Relaxed structures from a DFT study of an ordered monolayer of the thiol C11H24OS (R-SH → RS* + ½ H2, R = 11-hydroxyundecyl) on bare Cu(111)

They can include metastable forms, forms that only their symmetry keeps from distorting, and reference structures, such as a clean host or a free molecule. Many lattices were held, and may come from another functional. Learned potentials proposed many of the starting structures, and made any amorphous part.

A slab (22 C, 28 Cu, 46 H, 2 O and 2 S atoms), relaxed in rev-vdW-DF2 with the first 14 atoms held:
100
Lattice="-6.2938 6.5407 0 -3.7763 -2.1802 0 0 0 42" pbc="T T F"
Cu -3.776 -0.727 1
Cu -1.259 -0.727 1
Cu -5.035 1.453 1
Cu -2.518 1.453 1
Cu -8.811 3.634 1
Cu -6.294 3.634 1
Cu -3.776 3.634 1
Cu -2.518 -1.453 3.055
Cu -6.294 0.727 3.055
Cu -3.776 0.727 3.055
Cu -1.259 0.727 3.055
Cu -7.553 2.907 3.055
Cu -5.035 2.907 3.055
Cu -6.294 5.087 3.055
Cu -3.778 -2.172 5.124
Cu -6.294 2.165 5.143
Cu -5.047 4.342 5.146
Cu -5.014 0.021 5.156
Cu -2.513 -0.021 5.153
Cu -3.779 2.189 5.158
Cu -7.538 4.363 5.158
Cu -2.516 1.466 7.151
Cu -8.814 3.609 7.152
Cu -3.802 3.642 7.243
Cu -7.557 5.777 7.247
Cu -3.775 -0.701 7.267
Cu -4.991 1.459 7.31
Cu -6.311 3.61 7.272
S -0.349 0.172 9.105
S -6.224 2.172 9.154
H -2.506 1.241 9.523
H -5.27 4.275 9.978
C -1.796 0.675 10.154
C -5.899 3.501 10.441
H -2.29 -0.263 10.457
H -6.885 3.942 10.669
H -4.587 0.217 10.972
C -5.12 -0.677 11.34
H -4.256 2.479 11.364
C -5.232 2.9 11.67
H -3.334 -1.788 11.871
H -2.252 1.881 11.851
H -5.835 2.055 12.05
C -4.262 -1.425 12.354
H -8.215 2.598 12.434
H -1.024 -0.151 12.696
C -5.014 3.908 12.808
H -5.991 4.308 13.143
H -3.377 0.354 13.207
C -3.917 -0.548 13.554
H -3.303 2.885 13.648
H -4.855 -0.175 14.013
C -4.281 3.273 13.996
H -8.436 4.92 14.172
H -4.848 2.385 14.339
C -3.089 -1.258 14.618
H -7.276 2.928 14.846
H -9.922 4.377 14.958
C -7.823 2.027 15.185
H -2.232 0.532 15.482
H -5.02 4.57 15.568
C -2.782 -0.369 15.82
H -6.07 1.002 15.931
H -3.736 0.007 16.244
C -7.045 1.358 16.321
H -7.321 5.107 16.515
H -3.808 2.628 16.648
C -1.99 -1.068 16.922
H -6.256 3.17 17.218
H -8.836 4.572 17.254
C -6.792 2.256 17.537
H -1.143 0.721 17.787
H -7.76 2.598 17.952
C -1.741 -0.151 18.115
H -5.035 1.189 18.179
H -2.715 0.267 18.439
C -5.988 1.542 18.621
H -2.752 2.804 18.922
H -6.369 5.346 19.06
C -7.363 5.75 19.334
H -5.116 3.278 19.607
H -7.965 4.886 19.68
C -5.663 2.356 19.881
H -4.024 -1.14 20.133
H -3.927 1.156 20.275
C -0.954 0.252 20.445
H -6.599 2.683 20.375
H -1.938 0.743 20.54
C -4.825 1.494 20.824
H -5.395 0.58 21.056
C -0.581 -0.229 21.844
H -5.812 6.023 21.91
H -3.776 3.015 21.989
C -4.361 2.092 22.145
H -7.477 5.423 22.12
H -3.908 0.261 22.846
O -0.788 0.81 22.818
O -3.499 1.174 22.841
H -5.227 2.354 22.785
H -1.773 0.967 22.884

A slab (22 C, 28 Cu, 46 H, 2 O and 2 S atoms), relaxed in rev-vdW-DF2 with the first 14 atoms held:
100
Lattice="-6.2938 6.5407 0 -3.7763 -2.1802 0 0 0 42" pbc="T T F"
Cu -3.776 -0.727 1
Cu -1.259 -0.727 1
Cu -5.035 1.453 1
Cu -2.518 1.453 1
Cu -8.811 3.634 1
Cu -6.294 3.634 1
Cu -3.776 3.634 1
Cu -2.518 -1.453 3.055
Cu -6.294 0.727 3.055
Cu -3.776 0.727 3.055
Cu -1.259 0.727 3.055
Cu -7.553 2.907 3.055
Cu -5.035 2.907 3.055
Cu -6.294 5.087 3.055
Cu -5.024 -0.016 5.131
Cu -6.293 2.189 5.133
Cu -3.745 2.17 5.148
Cu -7.541 4.347 5.133
Cu -2.528 0.005 5.176
Cu -10.044 4.365 5.164
Cu -5.05 4.361 5.166
Cu -5.015 1.457 7.141
Cu -7.542 5.795 7.148
Cu -3.761 3.594 7.177
Cu -3.738 -0.715 7.297
Cu -2.494 1.481 7.32
Cu -8.829 3.637 7.266
Cu -6.273 3.619 7.305
S -7.626 3.216 9.136
S -4.938 -0.673 9.232
H -4.796 1.76 9.36
H -7.302 5.541 9.8
C -4.635 0.939 10.088
H -3.559 0.946 10.334
C -7.732 4.661 10.302
H -8.808 4.851 10.467
H -6.555 1.039 11.097
C -5.485 1.199 11.321
H -5.923 4.181 11.344
H -5.383 2.284 11.493
C -6.988 4.352 11.589
H -7.372 3.409 12.023
H -0.349 -0.147 12.22
H -3.975 0.365 12.636
C -5.075 0.502 12.624
C -7.077 5.464 12.634
H -1.74 1.673 12.697
H -1.846 -0.851 12.855
H -5.065 2.378 13.66
H -5.307 4.806 13.693
C -5.477 1.364 13.826
H -6.58 1.489 13.842
C -6.354 5.083 13.929
H -6.821 4.173 14.353
H -3.333 -1.636 14.559
C -6.356 6.193 14.975
H -3.927 0.593 15.122
H -1.108 -0.038 15.172
C -4.995 0.879 15.192
H -5.539 -0.037 15.492
H -4.602 2.861 15.939
H -8.433 3.272 16.099
C -5.15 1.955 16.266
H -6.214 2.257 16.338
C -5.691 5.802 16.295
H -6.224 4.937 16.735
H -2.582 -0.92 16.867
C -3.138 -1.772 17.305
H -4.169 -1.404 17.472
H -3.607 1.175 17.569
C -4.646 1.547 17.65
H -5.246 0.697 18.031
H -4.047 3.522 18.286
H -7.785 3.999 18.479
C -8.806 4.394 18.648
C -4.693 2.699 18.651
H -5.72 3.114 18.676
H -5.602 5.743 19.1
H -1.884 -0.143 19.169
C -2.441 -0.98 19.636
H -3.461 -0.597 19.826
H -3.263 1.901 20.076
C -4.283 2.328 20.077
H -4.953 1.528 20.451
H -7.063 4.751 20.731
H -7.307 2.063 20.776
H -5.287 4.081 20.82
C -4.346 3.535 21.011
C -8.06 5.169 20.952
H -1.116 0.651 21.401
H -8.622 4.367 21.46
C -1.582 -0.214 21.917
H -2.558 0.12 22.319
C -4.304 3.202 22.499
H -5.117 2.489 22.748
H -3.345 2.719 22.761
O -7.024 5.872 22.991
H -5.286 4.758 23.204
O -4.389 4.372 23.311
H -0.729 -0.005 23.704

A slab (22 C, 28 Cu, 46 H, 2 O and 2 S atoms), relaxed in rev-vdW-DF2 with the first 14 atoms held:
100
Lattice="-6.2938 6.5407 0 -3.7763 -2.1802 0 0 0 42" pbc="T T F"
Cu -3.776 -0.727 1
Cu -1.259 -0.727 1
Cu -5.035 1.453 1
Cu -2.518 1.453 1
Cu -8.811 3.634 1
Cu -6.294 3.634 1
Cu -3.776 3.634 1
Cu -2.518 -1.453 3.055
Cu -6.294 0.727 3.055
Cu -3.776 0.727 3.055
Cu -1.259 0.727 3.055
Cu -7.553 2.907 3.055
Cu -5.035 2.907 3.055
Cu -6.294 5.087 3.055
Cu -5.032 0.014 5.13
Cu -2.498 0.003 5.123
Cu -6.288 2.169 5.148
Cu -7.548 4.361 5.135
Cu -3.789 2.183 5.181
Cu -5.004 4.375 5.194
Cu -6.287 6.522 5.157
Cu -3.775 -0.707 7.149
Cu -2.504 1.418 7.182
Cu -6.264 3.636 7.159
Cu -1.248 -0.677 7.258
Cu -5.016 1.452 7.306
Cu -8.808 3.648 7.3
Cu -3.788 3.658 7.309
S -6.327 0.857 9.126
S -7.839 4.639 9.128
H -3.603 -0.724 9.713
H -5.72 3.002 10.118
C -2.872 -1.32 10.286
C -6.164 2.079 10.522
H -9.67 4.303 10.629
H -7.193 2.306 10.85
H -1.82 0.398 11.046
H -4.296 1.342 11.249
C -2.304 -0.514 11.444
C -5.321 1.48 11.634
H -6.741 4.957 11.84
H -5.707 0.474 11.892
H -3.163 -0.164 12.044
C -7.646 5.288 12.384
H -4.858 3.336 12.658
H -8.135 4.363 12.748
C -5.284 2.343 12.9
H -4.246 -1.634 13.2
H -6.317 2.53 13.253
C -0.965 -0.371 13.573
H -3.443 1.499 13.651
C -4.469 1.692 14.02
H -1.889 -0.025 14.075
H -5.425 5.16 14.132
H -4.901 0.699 14.256
C -6.363 5.497 14.61
H -6.859 4.58 14.982
H -3.91 3.498 15.066
C -4.381 2.524 15.299
H -2.998 -1.404 15.424
H -5.401 2.759 15.661
C -9.811 4.231 15.792
H -2.591 1.556 16.022
H -0.687 0.231 16.243
C -3.591 1.834 16.41
H -8.016 3.203 16.441
H -4.088 0.879 16.675
C -8.967 3.562 16.877
H -5.717 4.839 17.243
H -6.666 1.441 17.417
C -3.409 2.678 17.675
H -8.105 5.37 17.692
H -4.399 2.974 18.075
C -8.678 4.493 18.051
H -1.656 1.602 18.299
H -3.346 -1.639 18.42
C -2.618 1.93 18.742
H -6.962 3.459 18.912
H -3.156 0.996 18.998
C -7.942 3.858 19.236
H -8.521 2.99 19.607
H -5.534 1.441 19.814
C -6.087 0.509 20.04
H -7.078 5.681 20.021
H -4.372 -0.732 20.377
C -7.771 4.888 20.352
H -2.453 -1.162 20.506
H -3.251 2.995 20.538
C -5.26 -0.403 20.946
H -2.066 0.863 21.143
H -6.263 4.084 21.723
C -7.33 4.368 21.718
H -7.913 3.465 21.991
H -4.186 1.058 22.161
C -4.773 0.132 22.285
O -7.496 5.369 22.736
H -2.185 -1.024 22.858
O -3.903 -0.823 22.92
H -0.534 0.446 22.872
H -5.624 0.368 22.953

A slab (11 C, 16 Cu, 23 H, 1 O and 1 S atoms), relaxed in rev-vdW-DF2 with the first 8 atoms held:
52
Lattice="5.035 0 0 2.5175 4.3604 0 0 0 42" pbc="T T F"
Cu 2.518 1.453 1
Cu 5.035 1.453 1
Cu 3.776 3.634 1
Cu 6.294 3.634 1
Cu 1.259 0.727 3.055
Cu 3.776 0.727 3.055
Cu 2.518 2.907 3.055
Cu 5.035 2.907 3.055
Cu 2.514 0.001 5.122
Cu 1.274 2.171 5.119
Cu 2.536 4.35 5.125
Cu 3.77 2.183 5.182
Cu 5.056 1.44 7.149
Cu 6.323 3.622 7.121
Cu 2.546 1.452 7.296
Cu 3.807 3.592 7.311
S 1.805 0.422 9.201
H 6.447 3.571 9.426
C 5.838 4.204 10.098
H 3.915 0.747 10.316
H 4.937 2.528 11.115
H 2.391 2.435 11.394
C 5.516 3.435 11.369
H 4.878 4.046 12.035
C 1.776 3.044 12.085
H 2.369 3.958 12.288
H 0.991 1.356 13.19
H 3.507 1.325 13.386
C 1.567 2.281 13.391
C 2.884 1.925 14.078
H 5.977 2.882 14.079
H 3.458 2.854 14.264
H 2.143 0.235 15.208
H 4.662 0.229 15.364
C 2.714 1.167 15.392
C 4.042 0.822 16.064
H 2.093 1.765 16.087
H 4.61 1.755 16.249
H 5.838 3.481 17.185
H 3.321 3.497 17.329
C 3.884 0.056 17.376
C 2.698 4.074 18.039
H 3.263 0.643 18.078
H 0.74 0.648 18.238
H 2 2.339 19.133
H 4.535 2.464 19.231
C 2.538 3.284 19.338
C 3.871 2.943 19.978
H 6.956 3.854 20.055
H 4.375 3.862 20.334
O 3.623 2.041 21.073
H 4.452 1.929 21.575

A slab (11 C, 16 Cu, 23 H, 1 O and 1 S atoms), relaxed in rev-vdW-DF2 with the first 8 atoms held:
52
Lattice="-2.5175 4.3604 0 -3.7763 -2.1802 0 0 0 42" pbc="T T F"
Cu -3.776 -0.727 1
Cu -1.259 -0.727 1
Cu -5.035 1.453 1
Cu -2.518 1.453 1
Cu -2.517 -1.454 3.055
Cu -3.776 0.727 3.055
Cu -1.259 0.727 3.055
Cu -2.517 2.907 3.055
Cu -3.746 -2.162 5.142
Cu -2.508 0.035 5.124
Cu -3.765 2.191 5.132
Cu -5.046 0.031 5.172
Cu -1.234 -0.68 7.144
Cu -3.751 -0.704 7.164
Cu -5.035 1.523 7.296
Cu -2.469 1.482 7.293
S -3.75 1.358 9.173
H -1.017 -0.572 9.488
C -3.552 2.914 10.167
H -2.551 2.84 10.626
H -3.105 -1.192 10.698
C -4.647 3.069 11.208
H -1.83 0.834 11.447
H -4.7 2.16 11.837
C -1.889 -0.065 12.09
H -0.903 -0.151 12.586
H -3.956 0.219 12.649
C -2.973 0.133 13.148
H -2.684 2.261 13.402
H -3.034 -0.773 13.783
C -2.737 1.354 14.035
H -1.746 1.27 14.52
H -4.801 1.63 14.622
C -3.809 1.545 15.106
H -3.517 3.672 15.365
H -3.86 0.636 15.737
C -3.571 2.763 15.996
H -2.579 2.676 16.48
H -3.115 -1.313 16.581
C -4.643 2.954 17.068
H -1.81 0.716 17.328
H -4.702 2.046 17.698
C -1.882 -0.191 17.96
H -0.899 -0.292 18.457
H -3.953 0.117 18.516
C -2.972 0.007 19.014
H -2.584 2.125 19.239
H -3.038 -0.89 19.656
C -2.727 1.23 19.877
H -1.805 1.11 20.476
O -3.868 1.415 20.74
H -3.67 2.154 21.345

A slab (11 C, 16 Cu, 23 H, 1 O and 1 S atoms), relaxed in rev-vdW-DF2 with the first 8 atoms held:
52
Lattice="5.035 0 0 2.5175 4.3604 0 0 0 42" pbc="T T F"
Cu 2.518 1.453 1
Cu 5.035 1.453 1
Cu 3.776 3.634 1
Cu 6.294 3.634 1
Cu 1.259 0.727 3.055
Cu 3.776 0.727 3.055
Cu 2.518 2.907 3.055
Cu 5.035 2.907 3.055
Cu 0.003 0.004 5.111
Cu 2.517 0.003 5.109
Cu 1.259 2.167 5.139
Cu 3.778 2.182 5.193
Cu 6.294 3.613 7.13
Cu 2.557 1.445 7.244
Cu 3.779 3.651 7.235
Cu 4.988 1.449 7.257
S 1.236 0.838 9.067
H 3.245 2.984 9.995
H 5.691 3.23 10.339
C 3.653 3.917 10.418
C 5.006 3.693 11.072
H 2.922 4.326 11.136
H 2.933 0.305 11.356
H 4.387 1.852 12.028
H 1.837 1.963 12.267
C 4.88 2.803 12.311
C 6.217 2.496 12.981
H 4.205 3.286 13.044
H 6.736 3.447 13.216
H 0.489 0.739 14.04
H 2.995 0.763 14.229
C 1.034 1.678 14.264
C 2.365 1.341 14.932
H 5.428 2.23 14.978
H 2.921 2.278 15.131
H 4.159 3.99 16.044
C 2.208 0.563 16.238
H 6.671 3.979 16.206
C 3.538 0.217 16.904
H 1.584 1.148 16.941
H 4.109 1.149 17.085
H 5.313 2.895 18.047
H 2.81 2.869 18.177
C 5.894 3.821 18.222
H 2.775 0.066 18.924
C 2.197 3.471 18.871
H 0.247 0.036 19.076
H 1.462 1.766 19.983
C 2.031 2.698 20.165
O 3.347 2.392 20.681
H 6.49 3.296 20.899
H 3.245 1.752 21.409

A slab (11 C, 20 Cu, 23 H, 1 O and 1 S atoms), relaxed in rev-vdW-DF2 with the first 10 atoms held:
56
Lattice="-5.035 4.3604 0 -3.7763 -2.1802 0 0 0 42" pbc="T T F"
Cu -3.776 -0.727 1
Cu -1.259 -0.727 1
Cu -7.552 1.453 1
Cu -5.035 1.453 1
Cu -2.518 1.453 1
Cu -2.518 -1.453 3.055
Cu -6.294 0.727 3.055
Cu -3.776 0.727 3.055
Cu -1.259 0.727 3.055
Cu -5.035 2.907 3.055
Cu -5.029 -0.022 5.113
Cu -2.502 -0.033 5.134
Cu -6.302 2.166 5.147
Cu -3.772 2.18 5.151
Cu -5.039 4.318 5.188
Cu -3.794 -0.726 7.184
Cu -5.007 1.413 7.164
Cu -2.501 1.424 7.193
Cu -7.521 1.394 7.303
Cu -6.277 3.636 7.322
S -7.005 2.545 9.195
H -4.696 1.757 9.434
H -2.351 1.928 9.95
C -5.564 1.824 10.117
C -5.858 0.473 10.744
H -3.795 -0.171 10.817
H -5.31 2.58 10.879
H -6.733 0.549 11.415
C -4.641 -0.042 11.518
H -1.451 0.058 11.516
C -1.121 0.821 12.247
H -4.323 0.724 12.252
H -7.876 2.342 12.287
C -3.669 -1.859 13.006
H -1.965 0.947 12.954
H -5.515 2.599 13.127
H -3.316 -1.064 13.691
C -5.17 3.402 13.806
H -6.873 0.609 13.867
H -6.006 3.565 14.514
H -4.465 0.827 14.639
C -3.938 2.925 14.575
H -7.391 1.532 15.281
C -4.162 1.625 15.345
H -2.068 1.098 15.433
H -5.014 1.748 16.041
H -3.397 -0.945 16.09
C -2.929 1.17 16.126
C -3.123 -0.172 16.832
H -2.664 1.951 16.863
H -6.045 3.704 16.89
H -3.968 -0.11 17.542
C -1.881 -0.632 17.572
O -7.166 2.409 18.106
H -1.635 0.071 18.391
H -6.371 2.132 18.597

A slab (11 C, 20 Cu, 23 H, 1 O and 1 S atoms), relaxed in rev-vdW-DF2 with the first 10 atoms held:
56
Lattice="-5.035 4.3604 0 -3.7763 -2.1802 0 0 0 42" pbc="T T F"
Cu -3.776 -0.727 1
Cu -1.259 -0.727 1
Cu -7.552 1.453 1
Cu -5.035 1.453 1
Cu -2.518 1.453 1
Cu -2.518 -1.453 3.055
Cu -6.294 0.727 3.055
Cu -3.776 0.727 3.055
Cu -1.259 0.727 3.055
Cu -5.035 2.907 3.055
Cu -5.034 -0.018 5.121
Cu -3.775 2.173 5.127
Cu -2.499 -0.033 5.161
Cu -6.318 2.164 5.185
Cu -5.04 4.329 5.155
Cu -3.776 -0.716 7.19
Cu -5.021 1.4 7.174
Cu -2.506 1.432 7.2
Cu -1.28 -0.738 7.332
Cu -7.532 1.404 7.302
S -4.997 3.75 9.202
H -5.474 1.359 9.453
H -3.011 1.589 9.952
C -5.09 2.145 10.13
H -4.238 -0.388 10.825
C -3.77 1.721 10.751
H -5.865 2.31 10.897
H -3.392 2.517 11.42
H -1.836 -0.125 11.523
C -3.929 0.41 11.526
C -2.66 -0.025 12.256
H -4.753 0.515 12.259
H -8.163 2.228 12.305
C -2.843 -1.336 13.02
H -2.344 0.771 12.959
H -5.784 2.477 13.131
H -3.704 -1.236 13.71
C -6.647 2.589 13.815
H -3.396 2.671 13.885
H -6.361 3.394 14.519
H -4.781 0.677 14.648
C -6.857 1.287 14.588
H -7.696 1.41 15.298
C -5.62 0.821 15.356
H -2.451 0.929 15.443
H -3.796 -1.146 16.107
H -5.293 1.618 16.051
C -2.079 1.708 16.137
C -4.602 -0.986 16.847
H -2.889 1.876 16.871
H -6.512 3.488 16.907
H -4.228 -0.225 17.557
C -1.064 -0.106 17.59
O -4.839 3.804 18.135
H -1.802 0.04 18.402
H -5.008 2.984 18.635

A slab (11 C, 20 Cu, 23 H, 1 O and 1 S atoms), relaxed in rev-vdW-DF2 with the first 10 atoms held:
56
Lattice="-5.035 4.3604 0 -3.7763 -2.1802 0 0 0 42" pbc="T T F"
Cu -3.776 -0.727 1
Cu -1.259 -0.727 1
Cu -7.552 1.453 1
Cu -5.035 1.453 1
Cu -2.518 1.453 1
Cu -2.518 -1.453 3.055
Cu -6.294 0.727 3.055
Cu -3.776 0.727 3.055
Cu -1.259 0.727 3.055
Cu -5.035 2.907 3.055
Cu -6.281 2.156 5.124
Cu -5.028 4.339 5.118
Cu -5.045 -0.019 5.155
Cu -2.516 0.005 5.16
Cu -3.783 2.136 5.181
Cu -3.739 -0.771 7.183
Cu -7.56 1.451 7.172
Cu -6.277 3.616 7.195
Cu -2.511 1.399 7.331
Cu -5.042 1.46 7.3
S -5.56 0.321 9.202
H -4.093 3.292 9.431
H -6.443 3.122 9.952
C -7.003 1.044 10.117
C -6.714 2.396 10.746
H -3.744 -1.328 10.813
H -3.486 2.468 10.878
H -5.84 2.321 11.42
C -2.898 -1.449 11.516
H -2.333 0.636 11.494
C -2.649 -0.124 12.234
H -4.711 0.515 12.291
H -8.249 2.149 12.255
H -1.798 -0.236 12.935
C -3.874 0.37 13.002
H -3.297 2.459 13.103
H -4.21 -0.422 13.7
C -3.633 1.658 13.789
H -5.699 2.299 13.858
H -2.792 1.503 14.492
C -4.861 2.138 14.564
H -8.062 2.038 14.674
H -5.203 1.332 15.242
H -1.658 -0.33 15.411
C -4.623 3.42 15.363
C -0.822 -0.458 16.126
H -3.789 3.27 16.075
H -3.976 -0.571 16.157
H -2.651 1.476 16.755
H -6.184 3.123 16.84
C -4.362 -1.324 16.873
C -1.847 1.411 17.522
H -3.583 -1.457 17.644
H -4.884 1.06 17.553
O -5.429 0.507 18.144
H -2.21 0.745 18.321
